Relaxed structures from a DFT study of the reaction O-H* + Si2H6 → O-SiH3* + SiH4 (first ligand exchange) on α-cristobalite SiO2(101) with 4.9 single silanols per nm²

They can include metastable forms and reference structures, such as a clean host or a free molecule. Learned potentials proposed many of the starting structures, and made any amorphous part.

A slab (H22O64Si34), relaxed in r2SCAN+rVV10 with the first 40 atoms held:
120
Lattice="12.8567 0 0 -2.0524 12.6918 0 0 0 25" pbc="T T F"
H 7.08 2.814 6
H 3.353 5.987 6
H -0.375 9.16 6
H 8.755 12.333 6
H 1.73 0.184 6.474
H 10.859 3.357 6.474
H 7.132 6.53 6.474
H 3.405 9.703 6.474
O 5.86 1.102 7.332
O 2.133 4.275 7.332
O 11.262 7.448 7.332
O 7.535 10.621 7.332
Si 6.589 2.542 7.355
Si 2.862 5.715 7.355
Si -0.866 8.888 7.355
Si 8.264 12.061 7.355
Si 2.254 0.295 7.843
O 9.267 0.518 7.774
Si 11.383 3.467 7.843
O 5.539 3.691 7.774
Si 7.656 6.64 7.843
O 1.812 6.864 7.774
Si 3.929 9.813 7.843
O 10.941 10.037 7.774
O 0 2.816 7.898
O 9.129 5.989 7.898
O 5.402 9.162 7.898
O 1.675 12.335 7.898
Si 5.232 0.017 8.345
O 2.383 1.84 8.29
Si 1.505 3.19 8.345
O 11.512 5.013 8.29
Si 10.634 6.363 8.345
O 7.785 8.186 8.29
Si 6.907 9.536 8.345
O 4.058 11.358 8.29
O 7.806 2.577 8.414
O 4.078 5.75 8.414
O 0.351 8.923 8.414
O 9.481 12.096 8.414
Si 9.105 1.719 8.853
O 10.406 2.675 8.863
Si 5.378 4.892 8.854
O 6.68 5.848 8.863
Si 1.651 8.065 8.852
O 2.953 9.022 8.863
Si 10.782 11.237 8.853
O -0.775 12.196 8.863
O 5.245 0.66 9.823
O 1.522 3.836 9.822
O 10.64 7.004 9.825
O 6.924 10.179 9.823
O 8.91 1.142 10.349
O 5.189 4.32 10.354
O 1.461 7.493 10.351
O 10.608 10.655 10.352
O 0.029 2.202 11.231
O 5.453 8.534 11.244
O 1.715 11.71 11.245
Si 4.562 0.431 11.261
Si 0.834 3.607 11.258
O 9.165 5.371 11.259
Si 9.964 6.78 11.269
Si 6.24 9.949 11.26
O 3.552 1.647 11.587
O -0.175 4.824 11.583
O 8.964 8.004 11.602
O 5.225 11.164 11.58
Si 9.372 1.366 11.887
Si 5.647 4.54 11.894
Si 1.924 7.713 11.888
Si 11.057 10.898 11.89
O 10.842 0.758 12.146
O 9.49 2.935 12.243
O 7.115 3.931 12.159
O 3.394 7.11 12.151
O -0.335 10.293 12.193
O -1.683 12.473 12.218
O 5.766 6.108 12.258
O 2.037 9.282 12.252
O 5.721 0.45 12.391
Si 12.388 1.151 12.367
O 1.988 3.619 12.393
Si 8.662 4.313 12.389
O 11.127 6.798 12.393
Si 4.942 7.489 12.382
O 7.395 9.978 12.393
Si 1.22 10.665 12.389
Si 3.315 2.761 12.743
Si -0.406 5.936 12.741
Si 8.724 9.127 12.747
Si 4.993 12.279 12.736
O 8.313 0.585 12.832
O 4.582 3.763 12.833
O 0.866 6.929 12.828
O 9.989 10.132 12.834
O -0.233 1.826 13.831
O 5.175 8.172 13.844
O 1.484 11.346 13.849
O 8.9 4.97 13.859
O 4.638 11.545 14.146
H 0.663 1.75 14.187
O 2.966 2.033 14.156
H 9.808 4.936 14.191
O -0.748 5.208 14.157
H 6.076 8.117 14.19
O 8.37 8.423 14.171
H 2.396 11.304 14.171
H 3.368 1.177 14.338
H -0.351 4.347 14.326
H 5.037 10.685 14.319
H 8.844 7.62 14.411
H -1.275 11.852 14.84
H 11.286 8.228 14.976
H 0.793 8.691 15.082
Si -0.502 8.881 15.778
Si -0.978 11.145 16.108
H 0.172 11.818 16.767
H 10.695 11.277 16.998
H -0.434 8.2 17.097

A slab (H22O64Si34), relaxed in r2SCAN+rVV10 with the first 40 atoms held:
120
Lattice="12.8567 0 0 -2.0524 12.6918 0 0 0 25" pbc="T T F"
H 7.08 2.814 6
H 3.353 5.987 6
H -0.375 9.16 6
H 8.755 12.333 6
H 1.73 0.184 6.474
H 10.859 3.357 6.474
H 7.132 6.53 6.474
H 3.405 9.703 6.474
O 5.86 1.102 7.332
O 2.133 4.275 7.332
O 11.262 7.448 7.332
O 7.535 10.621 7.332
Si 6.589 2.542 7.355
Si 2.862 5.715 7.355
Si -0.866 8.888 7.355
Si 8.264 12.061 7.355
Si 2.254 0.295 7.843
O 9.267 0.518 7.774
Si 11.383 3.467 7.843
O 5.539 3.691 7.774
Si 7.656 6.64 7.843
O 1.812 6.864 7.774
Si 3.929 9.813 7.843
O 10.941 10.037 7.774
O 0 2.816 7.898
O 9.129 5.989 7.898
O 5.402 9.162 7.898
O 1.675 12.335 7.898
Si 5.232 0.017 8.345
O 2.383 1.84 8.29
Si 1.505 3.19 8.345
O 11.512 5.013 8.29
Si 10.634 6.363 8.345
O 7.785 8.186 8.29
Si 6.907 9.536 8.345
O 4.058 11.358 8.29
O 7.806 2.577 8.414
O 4.078 5.75 8.414
O 0.351 8.923 8.414
O 9.481 12.096 8.414
Si 9.105 1.72 8.852
O 10.408 2.675 8.864
Si 5.378 4.891 8.853
O 6.679 5.848 8.863
Si 1.65 8.064 8.853
O 2.953 9.02 8.864
Si 10.781 11.239 8.851
O -0.774 12.195 8.863
O 5.251 0.665 9.819
O 1.526 3.833 9.823
O 10.649 7.005 9.824
O 6.91 10.169 9.831
O 5.191 4.306 10.348
O 1.453 7.489 10.35
O 8.916 1.147 10.35
O 10.598 10.665 10.35
O 0.075 2.171 11.241
O 9.185 5.347 11.237
O 1.755 11.687 11.239
Si 4.577 0.421 11.259
Si 0.853 3.592 11.263
Si 9.973 6.762 11.263
O 5.466 8.526 11.284
Si 6.251 9.941 11.285
O 3.551 1.623 11.589
O -0.167 4.798 11.594
O 8.955 7.969 11.601
O 5.244 11.155 11.632
Si 9.395 1.366 11.882
Si 5.66 4.52 11.885
Si 1.93 7.694 11.886
Si 11.076 10.875 11.884
O 10.865 0.756 12.128
O 7.132 3.912 12.141
O 3.397 7.072 12.122
O -0.308 10.274 12.136
O 5.777 6.086 12.248
O 9.516 2.932 12.254
O 2.058 9.259 12.258
O -1.674 12.44 12.265
O 5.739 0.46 12.382
Si 12.41 1.13 12.376
O 2.012 3.616 12.393
Si 8.676 4.304 12.377
O 11.134 6.781 12.391
Si 4.938 7.458 12.393
O 7.426 9.967 12.401
Si 1.24 10.644 12.377
Si 3.33 2.744 12.741
Si -0.4 5.918 12.744
Si 8.745 9.096 12.747
O 8.343 0.588 12.834
O 4.606 3.732 12.829
O 0.87 6.916 12.832
O 10.029 10.075 12.822
Si 5.007 12.299 12.758
O -0.224 1.814 13.842
O 8.905 4.984 13.84
O 1.472 11.328 13.838
O 5.119 8.091 13.877
H 0.68 1.771 14.183
O 2.976 2.017 14.155
H 9.81 4.942 14.179
O -0.753 5.193 14.159
H 6.018 8.124 14.227
O 8.414 8.396 14.179
H 2.374 11.273 14.185
O 4.63 11.647 14.198
H 3.374 1.157 14.328
H -0.367 4.327 14.329
H 8.795 7.529 14.355
H 5.192 10.957 14.571
H 9.173 11.903 14.555
H 9.665 0.837 15.448
H 6.332 10.015 15.662
Si 8.487 12.376 15.778
Si 7.232 10.622 16.685
H 11.554 0.115 16.773
H 8.104 9.532 17.185
H 6.367 11.1 17.794

A slab (H22O64Si34), relaxed in r2SCAN+rVV10 with the first 40 atoms held:
120
Lattice="12.8567 0 0 -2.0524 12.6918 0 0 0 25" pbc="T T F"
H 7.08 2.814 6
H 3.353 5.987 6
H -0.375 9.16 6
H 8.755 12.333 6
H 1.73 0.184 6.474
H 10.859 3.357 6.474
H 7.132 6.53 6.474
H 3.405 9.703 6.474
O 5.86 1.102 7.332
O 2.133 4.275 7.332
O 11.262 7.448 7.332
O 7.535 10.621 7.332
Si 6.589 2.542 7.355
Si 2.862 5.715 7.355
Si -0.866 8.888 7.355
Si 8.264 12.061 7.355
Si 2.254 0.295 7.843
O 9.267 0.518 7.774
Si 11.383 3.467 7.843
O 5.539 3.691 7.774
Si 7.656 6.64 7.843
O 1.812 6.864 7.774
Si 3.929 9.813 7.843
O 10.941 10.037 7.774
O 0 2.816 7.898
O 9.129 5.989 7.898
O 5.402 9.162 7.898
O 1.675 12.335 7.898
Si 5.232 0.017 8.345
O 2.383 1.84 8.29
Si 1.505 3.19 8.345
O 11.512 5.013 8.29
Si 10.634 6.363 8.345
O 7.785 8.186 8.29
Si 6.907 9.536 8.345
O 4.058 11.358 8.29
O 7.806 2.577 8.414
O 4.078 5.75 8.414
O 0.351 8.923 8.414
O 9.481 12.096 8.414
Si 9.106 1.72 8.852
O 10.407 2.676 8.863
Si 5.378 4.89 8.851
O 6.678 5.848 8.864
Si 1.652 8.065 8.855
O 2.952 9.022 8.863
Si 10.779 11.238 8.852
O -0.775 12.193 8.864
O 5.252 0.659 9.823
O 1.519 3.835 9.823
O 10.655 7.008 9.822
O 6.909 10.178 9.826
O 5.188 4.292 10.34
O 8.923 1.151 10.353
O 1.475 7.495 10.357
O 10.576 10.668 10.35
O 0.051 2.192 11.247
O 9.165 5.373 11.236
O 1.713 11.712 11.232
Si 4.563 0.43 11.258
Si 0.842 3.606 11.264
Si 9.967 6.78 11.258
O 5.435 8.553 11.265
Si 6.234 9.962 11.272
O 3.553 1.649 11.577
O -0.167 4.823 11.594
O 8.961 8.002 11.577
O 5.238 11.186 11.611
Si 9.386 1.383 11.888
Si 5.652 4.527 11.875
Si 1.926 7.723 11.899
Si 11.046 10.886 11.886
O 7.122 3.926 12.148
O -0.341 10.272 12.127
O 10.851 0.77 12.161
O 9.509 2.954 12.243
O 5.767 6.102 12.196
O 3.391 7.115 12.187
O 2.038 9.294 12.254
O -1.687 12.453 12.252
O 5.711 0.449 12.397
Si 12.401 1.145 12.385
O 2.002 3.627 12.393
Si 8.666 4.323 12.374
O 11.12 6.794 12.394
Si 4.948 7.478 12.385
O 7.401 9.977 12.395
Si 1.201 10.667 12.369
Si 3.324 2.76 12.736
Si -0.406 5.942 12.744
Si 8.723 9.11 12.736
O 8.319 0.62 12.834
O 4.594 3.758 12.829
O 0.856 6.949 12.835
O 9.992 10.108 12.837
Si 4.999 12.311 12.757
O -0.212 1.818 13.849
O 8.897 5.006 13.837
O 1.404 11.364 13.828
O 5.234 8.089 13.865
O 2.975 2.024 14.147
H 6.166 8.12 14.127
O 8.365 8.369 14.143
H 0.697 1.779 14.178
H 9.801 4.96 14.178
O -0.748 5.22 14.163
H 2.275 11.258 14.232
O 4.653 11.63 14.192
H 3.358 1.154 14.304
H -0.353 4.359 14.336
H 8.755 7.504 14.31
H 5.255 10.981 14.57
H 2.591 8.673 15.05
H 5.986 9.844 16.061
Si 2.893 9.135 16.426
H 2.481 10.559 16.552
H 5.667 7.572 16.786
Si 5.166 8.959 16.937
H 2.096 8.336 17.391
H 5.397 9.403 18.336

A slab (H22O64Si34), relaxed in r2SCAN+rVV10 with the first 40 atoms held:
120
Lattice="12.8567 0 0 -2.0524 12.6918 0 0 0 25" pbc="T T F"
H 7.08 2.814 6
H 3.353 5.987 6
H -0.375 9.16 6
H 8.755 12.333 6
H 1.73 0.184 6.474
H 10.859 3.357 6.474
H 7.132 6.53 6.474
H 3.405 9.703 6.474
O 5.86 1.102 7.332
O 2.133 4.275 7.332
O 11.262 7.448 7.332
O 7.535 10.621 7.332
Si 6.589 2.542 7.355
Si 2.862 5.715 7.355
Si -0.866 8.888 7.355
Si 8.264 12.061 7.355
Si 2.254 0.294 7.843
O 9.266 0.518 7.774
Si 11.383 3.467 7.843
O 5.539 3.691 7.774
Si 7.656 6.64 7.843
O 1.812 6.864 7.774
Si 3.929 9.813 7.843
O 10.942 10.037 7.774
O 0 2.816 7.898
O 9.129 5.989 7.898
O 5.402 9.162 7.898
O 1.675 12.335 7.898
Si 5.232 0.017 8.345
O 2.383 1.84 8.29
Si 1.505 3.19 8.345
O 11.512 5.013 8.29
Si 10.634 6.363 8.345
O 7.785 8.186 8.29
Si 6.907 9.536 8.345
O 4.058 11.358 8.29
O 7.806 2.577 8.414
O 4.078 5.75 8.414
O 0.351 8.923 8.414
O 9.48 12.096 8.414
Si 9.107 1.719 8.851
O 10.406 2.677 8.863
Si 5.378 4.892 8.851
O 6.679 5.849 8.863
Si 1.651 8.065 8.853
O 2.952 9.022 8.864
Si 10.781 11.238 8.853
O -0.775 12.195 8.863
O 5.237 0.663 9.823
O 1.522 3.836 9.822
O 10.648 7.008 9.823
O 6.914 10.181 9.825
O 8.93 1.131 10.345
O 5.192 4.311 10.346
O 1.466 7.485 10.35
O 10.594 10.664 10.352
O 0.038 2.206 11.246
Si 4.557 0.444 11.265
Si 0.836 3.615 11.26
O 9.155 5.397 11.262
Si 9.967 6.797 11.266
O 5.436 8.56 11.265
Si 6.238 9.966 11.27
O 1.712 11.724 11.261
O 3.557 1.668 11.596
O -0.171 4.837 11.577
O 8.971 8.026 11.588
O 5.239 11.192 11.604
Si 9.395 1.382 11.876
Si 5.656 4.549 11.88
Si 1.928 7.714 11.887
Si 11.061 10.896 11.888
O 10.857 0.771 12.17
O 9.511 2.957 12.197
O 7.12 3.932 12.155
O 5.781 6.121 12.219
O 3.395 7.105 12.16
O 2.046 9.286 12.232
O -0.332 10.28 12.159
O -1.672 12.468 12.232
O 5.722 0.468 12.388
Si 12.408 1.151 12.384
O 1.989 3.635 12.395
Si 8.667 4.32 12.378
O 11.125 6.808 12.396
Si 4.943 7.49 12.388
O 7.4 9.99 12.397
Si 1.216 10.66 12.388
Si 3.322 2.79 12.744
Si -0.406 5.945 12.738
Si 8.729 9.137 12.744
Si 5.002 12.32 12.743
O 8.325 0.626 12.828
O 4.588 3.791 12.829
O 0.863 6.943 12.833
O 9.995 10.137 12.84
O -0.192 1.815 13.849
O 8.906 4.946 13.862
O 5.184 8.127 13.864
O 1.454 11.307 13.861
O -0.761 5.21 14.148
H 0.718 1.767 14.175
O 2.971 2.088 14.171
H 9.818 4.911 14.184
H 6.096 8.104 14.185
O 8.373 8.415 14.161
H 2.36 11.277 14.194
O 4.654 11.638 14.181
H -0.34 4.365 14.338
H 8.834 7.602 14.387
H 3.494 1.331 14.451
H 6.352 2.133 14.508
H 5.178 10.885 14.471
H 9.954 2.241 14.987
H 9.249 0.046 15.702
Si 6.898 2.209 15.885
Si 9.125 1.5 15.97
H 6.794 3.615 16.352
H 6.054 1.359 16.768
H 9.668 1.77 17.328

A slab (H18O64Si33), relaxed in r2SCAN+rVV10 with the first 40 atoms held:
115
Lattice="12.8567 0 0 -2.0524 12.6918 0 0 0 25" pbc="T T F"
H 7.08 2.814 6
H 3.353 5.987 6
H -0.375 9.16 6
H 8.755 12.333 6
H 1.73 0.184 6.474
H 10.859 3.357 6.474
H 7.132 6.53 6.474
H 3.405 9.703 6.474
O 5.86 1.102 7.332
O 2.133 4.275 7.332
O 11.262 7.448 7.332
O 7.535 10.621 7.332
Si 6.589 2.542 7.355
Si 2.862 5.715 7.355
Si -0.866 8.888 7.355
Si 8.264 12.061 7.355
Si 2.254 0.295 7.843
O 9.267 0.518 7.774
Si 11.383 3.467 7.843
O 5.539 3.691 7.774
Si 7.656 6.64 7.843
O 1.812 6.864 7.774
Si 3.929 9.813 7.843
O 10.941 10.037 7.774
O 0 2.816 7.898
O 9.129 5.989 7.898
O 5.402 9.162 7.898
O 1.675 12.335 7.898
Si 5.232 0.017 8.345
O 2.383 1.84 8.29
Si 1.505 3.19 8.345
O 11.512 5.013 8.29
Si 10.634 6.363 8.345
O 7.785 8.186 8.29
Si 6.907 9.536 8.345
O 4.058 11.358 8.29
O 7.806 2.577 8.414
O 4.078 5.75 8.414
O 0.351 8.923 8.414
O 9.481 12.096 8.414
Si 10.775 11.237 8.85
Si 9.107 1.72 8.853
O 10.408 2.677 8.863
Si 5.379 4.894 8.852
O 6.681 5.848 8.863
Si 1.65 8.065 8.854
O 2.952 9.021 8.864
O -0.774 12.187 8.866
O 5.24 0.627 9.843
O 1.531 3.824 9.826
O 10.668 7.009 9.82
O 6.935 10.18 9.82
O 10.529 10.665 10.339
O 8.927 1.154 10.354
O 5.194 4.329 10.355
O 1.46 7.496 10.356
O 0.107 2.125 11.237
O 9.219 5.326 11.213
O 5.46 8.522 11.219
Si 4.599 0.398 11.306
Si 0.865 3.557 11.266
Si 9.995 6.747 11.256
Si 6.259 9.932 11.258
O 1.734 11.687 11.305
O -0.169 4.75 11.603
O 8.964 7.941 11.591
O 5.252 11.145 11.594
O 3.606 1.625 11.652
Si 9.404 1.36 11.89
Si 5.679 4.551 11.885
Si 1.927 7.686 11.896
Si 11.036 10.833 11.865
O -0.352 10.185 12.01
O 10.876 0.747 12.133
O 7.148 3.937 12.131
O 3.407 7.093 12.134
O 9.524 2.925 12.274
O 5.795 6.118 12.261
O 2.022 9.246 12.308
O -1.674 12.389 12.277
O 5.762 0.4 12.43
Si 12.429 1.093 12.377
O 2.022 3.589 12.396
Si 8.696 4.306 12.367
O 11.153 6.759 12.385
Si 4.95 7.49 12.366
O 7.418 9.929 12.386
Si 1.161 10.609 12.371
Si -0.392 5.882 12.744
Si 8.73 9.056 12.745
O 8.348 0.586 12.831
Si 3.365 2.772 12.771
O 4.629 3.776 12.84
O 0.886 6.871 12.831
O 10.006 10.048 12.835
Si 5.052 12.246 12.771
O -0.198 1.785 13.837
O 8.92 5.02 13.817
O 5.164 8.197 13.821
O 1.25 11.263 13.836
H 0.7 1.731 14.19
O 3.02 2.125 14.224
H 9.82 4.969 14.169
O -0.746 5.166 14.163
H 6.067 8.17 14.168
O 8.379 8.317 14.153
H 4.935 10.555 14.231
O 4.854 11.515 14.201
H -0.386 4.285 14.316
H 8.696 7.414 14.268
H 3.676 1.567 14.654
Si 1.721 11.327 15.398
H 2.368 12.645 15.632
H 2.665 10.235 15.716
H 0.52 11.231 16.258

A slab (H18O64Si33), relaxed in r2SCAN+rVV10 with the first 40 atoms held:
115
Lattice="12.8567 0 0 -2.0524 12.6918 0 0 0 25" pbc="T T F"
H 7.08 2.814 6
H 3.353 5.987 6
H -0.375 9.16 6
H 8.755 12.333 6
H 1.73 0.184 6.474
H 10.859 3.357 6.474
H 7.132 6.53 6.474
H 3.405 9.703 6.474
O 5.86 1.102 7.332
O 2.133 4.275 7.332
O 11.262 7.448 7.332
O 7.535 10.621 7.332
Si 6.589 2.542 7.355
Si 2.862 5.715 7.355
Si -0.866 8.888 7.355
Si 8.264 12.061 7.355
Si 2.254 0.295 7.843
O 9.267 0.518 7.774
Si 11.383 3.467 7.843
O 5.539 3.691 7.774
Si 7.656 6.64 7.843
O 1.812 6.864 7.774
Si 3.929 9.813 7.843
O 10.941 10.037 7.774
O 0 2.816 7.898
O 9.129 5.989 7.898
O 5.402 9.162 7.898
O 1.675 12.335 7.898
Si 5.232 0.017 8.345
O 2.383 1.84 8.29
Si 1.505 3.19 8.345
O 11.512 5.013 8.29
Si 10.634 6.363 8.345
O 7.785 8.186 8.29
Si 6.907 9.536 8.345
O 4.058 11.358 8.29
O 7.806 2.577 8.414
O 4.078 5.75 8.414
O 0.351 8.923 8.414
O 9.481 12.096 8.414
Si 9.107 1.721 8.85
O 10.408 2.676 8.863
Si 5.378 4.891 8.853
O 6.679 5.848 8.863
Si 1.65 8.065 8.853
O 2.952 9.02 8.864
Si 10.779 11.238 8.852
O -0.774 12.192 8.864
O 5.255 0.651 9.827
O 1.529 3.835 9.822
O 10.664 7.01 9.82
O 6.902 10.168 9.831
O 5.191 4.304 10.347
O 8.927 1.151 10.351
O 1.453 7.493 10.352
O 10.574 10.669 10.35
O 0.083 2.169 11.238
O 9.174 5.369 11.222
O 1.743 11.685 11.248
Si 4.583 0.409 11.268
Si 0.859 3.591 11.263
Si 9.979 6.775 11.255
O 5.455 8.539 11.299
Si 6.251 9.948 11.291
O 3.565 1.62 11.595
O -0.164 4.794 11.595
O 8.975 7.994 11.578
O 5.255 11.173 11.637
Si 9.408 1.389 11.879
Si 5.663 4.525 11.882
Si 1.927 7.691 11.89
Si 11.058 10.874 11.883
O 10.871 0.767 12.143
O 7.137 3.919 12.135
O 3.393 7.071 12.127
O -0.328 10.253 12.101
O 9.533 2.958 12.235
O 5.778 6.092 12.237
O 2.048 9.257 12.274
O -1.668 12.438 12.263
O 5.736 0.431 12.402
Si 12.421 1.132 12.379
O 2.02 3.614 12.39
Si 8.679 4.322 12.363
O 11.133 6.776 12.389
Si 4.934 7.461 12.401
O 7.43 9.968 12.398
Si 1.213 10.633 12.368
Si 3.339 2.745 12.741
Si -0.402 5.915 12.743
Si 8.745 9.095 12.747
O 8.345 0.634 12.836
O 4.613 3.737 12.831
O 0.867 6.912 12.834
O 10.014 10.095 12.842
Si 5.035 12.313 12.768
O -0.205 1.817 13.84
O 8.908 5.007 13.825
O 1.405 11.317 13.838
O 5.106 8.071 13.893
H 0.7 1.774 14.18
O 2.989 2.017 14.157
H 9.811 4.959 14.168
O -0.755 5.188 14.158
H 6.008 8.166 14.223
O 8.419 8.346 14.152
O 4.785 11.641 14.211
H 3.361 1.141 14.306
H -0.373 4.319 14.321
H 8.743 7.445 14.266
H 2.246 11.139 14.272
H 6.71 10.319 15.294
Si 5.526 11.152 15.597
H 4.532 10.368 16.364
H 5.94 12.343 16.376

A slab (H18O64Si33), relaxed in r2SCAN+rVV10 with the first 40 atoms held:
115
Lattice="12.8567 0 0 -2.0524 12.6918 0 0 0 25" pbc="T T F"
H 7.08 2.814 6
H 3.353 5.987 6
H -0.375 9.16 6
H 8.755 12.333 6
H 1.73 0.184 6.474
H 10.859 3.357 6.474
H 7.132 6.53 6.474
H 3.405 9.703 6.474
O 5.86 1.102 7.332
O 2.133 4.275 7.332
O 11.262 7.448 7.332
O 7.535 10.621 7.332
Si 6.589 2.542 7.355
Si 2.862 5.715 7.355
Si -0.866 8.888 7.355
Si 8.264 12.061 7.355
Si 2.254 0.295 7.843
O 9.267 0.518 7.774
Si 11.383 3.467 7.843
O 5.539 3.691 7.774
Si 7.656 6.64 7.843
O 1.812 6.864 7.774
Si 3.929 9.813 7.843
O 10.941 10.037 7.774
O 0 2.816 7.898
O 9.129 5.989 7.898
O 5.402 9.162 7.898
O 1.675 12.335 7.898
Si 5.232 0.017 8.345
O 2.383 1.84 8.29
Si 1.505 3.19 8.345
O 11.512 5.013 8.29
Si 10.634 6.363 8.345
O 7.785 8.186 8.29
Si 6.907 9.536 8.345
O 4.058 11.358 8.29
O 7.806 2.577 8.414
O 4.078 5.75 8.414
O 0.351 8.923 8.414
O 9.481 12.096 8.414
Si 10.775 11.238 8.848
Si 9.108 1.72 8.852
O 10.408 2.677 8.863
Si 5.379 4.893 8.852
O 6.681 5.848 8.863
Si 1.649 8.064 8.853
O 2.952 9.02 8.864
O -0.773 12.187 8.866
O 5.246 0.629 9.842
O 1.531 3.824 9.826
O 10.67 7.01 9.819
O 6.928 10.179 9.823
O 10.529 10.664 10.337
O 8.933 1.151 10.353
O 5.196 4.328 10.355
O 1.453 7.49 10.351
O 0.125 2.116 11.242
O 9.23 5.321 11.21
O 5.477 8.511 11.231
Si 4.616 0.39 11.308
Si 0.874 3.552 11.269
Si 10.001 6.743 11.256
Si 6.266 9.927 11.268
O 1.76 11.674 11.302
O -0.164 4.74 11.616
O 8.969 7.934 11.597
O 5.254 11.131 11.622
O 3.611 1.608 11.656
Si 9.419 1.357 11.886
Si 5.689 4.541 11.885
Si 1.932 7.675 11.888
Si 11.044 10.825 11.86
O -0.343 10.173 11.996
O 10.891 0.739 12.124
O 7.16 3.927 12.121
O 3.412 7.076 12.109
O 9.542 2.922 12.267
O 5.8 6.105 12.27
O 2.031 9.234 12.301
O -1.659 12.379 12.28
O 5.781 0.398 12.427
Si 12.442 1.083 12.378
O 2.037 3.588 12.393
Si 8.708 4.298 12.362
O 11.162 6.757 12.384
Si 4.95 7.475 12.367
O 7.433 9.926 12.386
Si 1.171 10.598 12.356
Si -0.385 5.88 12.747
Si 8.741 9.05 12.75
O 8.365 0.59 12.832
Si 3.375 2.762 12.769
O 4.645 3.757 12.841
O 0.896 6.864 12.831
O 10.021 10.038 12.835
Si 5.07 12.248 12.788
O -0.189 1.767 13.842
O 8.926 5.008 13.815
O 5.126 8.174 13.829
O 1.271 11.257 13.825
H 0.713 1.733 14.188
O 3.017 2.117 14.221
H 9.824 4.955 14.17
O -0.745 5.177 14.173
H 6.024 8.185 14.188
O 8.4 8.32 14.163
O 4.922 11.552 14.239
H 8.708 7.413 14.276
H 4.791 10.599 14.266
H -0.36 4.313 14.351
H 3.659 1.541 14.644
H -0.807 10.968 15.286
Si 0.664 11.145 15.344
H 0.986 12.411 16.043
H 1.285 10.01 16.062

A slab (H18O64Si33), relaxed in r2SCAN+rVV10 with the first 40 atoms held:
115
Lattice="12.8567 0 0 -2.0524 12.6918 0 0 0 25" pbc="T T F"
H 7.08 2.814 6
H 3.353 5.987 6
H -0.375 9.16 6
H 8.755 12.333 6
H 1.73 0.184 6.474
H 10.859 3.357 6.474
H 7.132 6.53 6.474
H 3.405 9.703 6.474
O 5.86 1.102 7.332
O 2.133 4.275 7.332
O 11.262 7.448 7.332
O 7.535 10.621 7.332
Si 6.589 2.542 7.355
Si 2.862 5.715 7.355
Si -0.866 8.888 7.355
Si 8.264 12.061 7.355
Si 2.254 0.294 7.843
O 9.266 0.518 7.774
Si 11.383 3.467 7.843
O 5.539 3.691 7.774
Si 7.656 6.64 7.843
O 1.812 6.864 7.774
Si 3.929 9.813 7.843
O 10.942 10.037 7.774
O 0 2.816 7.898
O 9.129 5.989 7.898
O 5.402 9.162 7.898
O 1.675 12.335 7.898
Si 5.232 0.017 8.345
O 2.383 1.84 8.29
Si 1.505 3.19 8.345
O 11.512 5.013 8.29
Si 10.634 6.363 8.345
O 7.785 8.186 8.29
Si 6.907 9.536 8.345
O 4.058 11.358 8.29
O 7.806 2.577 8.414
O 4.078 5.75 8.414
O 0.351 8.923 8.414
O 9.48 12.096 8.414
Si 10.775 11.237 8.849
Si 9.107 1.719 8.852
O 10.408 2.676 8.864
Si 5.379 4.893 8.852
O 6.681 5.848 8.863
Si 1.65 8.065 8.854
O 2.952 9.021 8.864
O -0.774 12.188 8.866
O 5.245 0.633 9.84
O 1.529 3.822 9.829
O 10.664 7.008 9.822
O 6.934 10.183 9.82
O 8.926 1.145 10.35
O 10.534 10.657 10.335
O 5.196 4.327 10.354
O 1.462 7.494 10.354
O 9.228 5.326 11.228
O 5.481 8.516 11.225
Si 4.606 0.401 11.303
O 0.106 2.134 11.251
Si 0.871 3.561 11.275
Si 10.001 6.748 11.264
Si 6.268 9.932 11.262
O 1.746 11.688 11.297
O -0.155 4.76 11.619
O 8.972 7.942 11.606
O 5.252 11.136 11.607
O 3.609 1.624 11.651
Si 9.414 1.348 11.882
Si 5.69 4.543 11.882
Si 1.943 7.688 11.89
Si 11.053 10.831 11.856
O -0.335 10.18 11.999
O 10.885 0.728 12.115
O 7.159 3.923 12.118
O 3.421 7.088 12.12
O 9.539 2.914 12.259
O 5.809 6.109 12.261
O 2.045 9.249 12.297
O -1.654 12.389 12.257
O 5.772 0.408 12.424
Si 12.433 1.083 12.375
O 2.031 3.588 12.402
Si 8.707 4.291 12.368
O 11.164 6.767 12.388
Si 4.964 7.48 12.365
O 7.432 9.94 12.384
Si 1.177 10.608 12.361
Si 8.742 9.069 12.749
O 8.359 0.58 12.83
Si 3.375 2.77 12.773
O 4.642 3.77 12.841
Si -0.378 5.899 12.751
O 0.902 6.884 12.834
O 10.025 10.052 12.834
Si 5.056 12.248 12.774
O -0.206 1.746 13.848
O 8.923 4.978 13.83
O 5.167 8.18 13.825
O 1.269 11.263 13.826
H 0.686 1.679 14.211
O 3.039 2.12 14.227
H 9.818 4.915 14.189
O -0.734 5.205 14.181
H 6.066 8.149 14.181
O 8.385 8.355 14.168
O 4.845 11.533 14.211
H 8.768 7.489 14.34
H 4.937 10.575 14.254
H -0.292 4.379 14.4
H 3.705 1.574 14.656
Si 1.696 11.226 15.402
H 2.666 10.143 15.667
H 2.29 12.543 15.746
H 0.478 11.027 16.22
